Relaxed structures from a DFT study of Hf on Ni's site in NiSi2 (Fm-3m)

They can include metastable forms and reference structures, such as a clean host or a free molecule. Learned potentials proposed many of the starting structures, and made any amorphous part.

A periodic cell (HfNi31Si64), relaxed in PBEsol:
96
Lattice="0 0 10.7796 10.7796 0 0 0 10.7796 0" pbc="T T T"
Hf 5.185 10.57 0.21
Si 1.322 1.384 1.342
Si 4.043 4.078 1.349
Si 9.453 4.061 1.349
Si 1.323 6.709 1.343
Si 4.049 6.688 1.342
Si 6.777 6.709 1.342
Si 1.301 9.435 1.342
Si 9.471 9.43 1.348
Si 6.823 1.43 1.413
Si 9.444 1.369 1.352
Si 1.314 4.077 1.357
Si 6.762 4.051 1.353
Si 9.469 6.701 1.357
Si 3.92 1.59 1.471
Si 6.984 9.306 1.472
Si 3.741 9.128 1.648
Ni 2.644 0.046 2.747
Ni 10.775 2.717 2.705
Ni 2.692 5.389 2.7
Ni 8.11 5.382 2.705
Ni 5.438 8.031 2.747
Ni 0.003 8.079 2.699
Ni 8.186 0.023 2.77
Ni 5.416 2.793 2.77
Si 1.347 4.056 4.044
Si 1.346 6.733 4.045
Si 9.449 6.734 4.044
Si 1.326 1.377 4.066
Si 4.049 1.384 4.07
Si 6.764 1.371 4.058
Si 9.463 1.381 4.078
Si 9.439 4.047 4.054
Si 4.035 4.077 4.078
Si 6.773 4.07 4.077
Si 4.049 6.71 4.068
Si 6.77 6.713 4.066
Si 1.323 9.436 4.068
Si 4.049 9.436 4.09
Si 6.777 9.436 4.069
Si 9.47 9.421 4.078
Ni 5.406 0.013 5.396
Ni 10.777 0.015 5.395
Ni 2.686 2.717 5.396
Ni 8.1 2.707 5.406
Ni 0.003 5.39 5.388
Ni 5.408 5.384 5.395
Ni 2.692 8.079 5.389
Ni 8.11 8.073 5.396
Si 1.315 1.381 6.708
Si 4.039 1.369 6.727
Si 6.754 1.361 6.748
Si 9.447 1.362 6.724
Si 1.337 4.047 6.731
Si 9.441 4.049 6.73
Si 4.042 4.061 6.717
Si 6.755 4.054 6.724
Si 1.347 6.734 6.722
Si 4.035 6.702 6.702
Si 6.773 6.702 6.708
Si 9.439 6.724 6.731
Si 1.314 9.422 6.702
Si 4.043 9.43 6.701
Si 6.762 9.426 6.727
Si 9.454 9.429 6.717
Ni 2.622 0.023 7.986
Ni 8.135 0.008 8.036
Ni 5.4 2.742 8.036
Ni 5.416 8.009 7.987
Ni 10.766 2.707 8.071
Ni 2.687 5.382 8.06
Ni 8.1 5.373 8.071
Ni 10.775 8.073 8.061
Si 3.92 9.307 9.191
Si 3.979 1.429 9.35
Si 6.822 9.366 9.35
Si 6.742 1.349 9.429
Si 1.334 1.371 9.407
Si 9.424 1.361 9.417
Si 6.753 4.031 9.417
Si 1.314 4.07 9.397
Si 4.039 4.052 9.409
Si 9.447 4.054 9.416
Si 1.324 6.711 9.4
Si 4.049 6.708 9.394
Si 6.764 6.72 9.407
Si 9.463 6.701 9.397
Si 1.322 9.436 9.394
Si 9.444 9.426 9.409
Ni 2.642 8.029 10.732
Ni 10.776 0.013 10.765
Ni 8.134 2.742 10.77
Ni 2.621 2.793 10.755
Ni 5.406 5.383 10.766
Ni 10.776 5.383 10.763
Ni 8.186 8.008 10.755
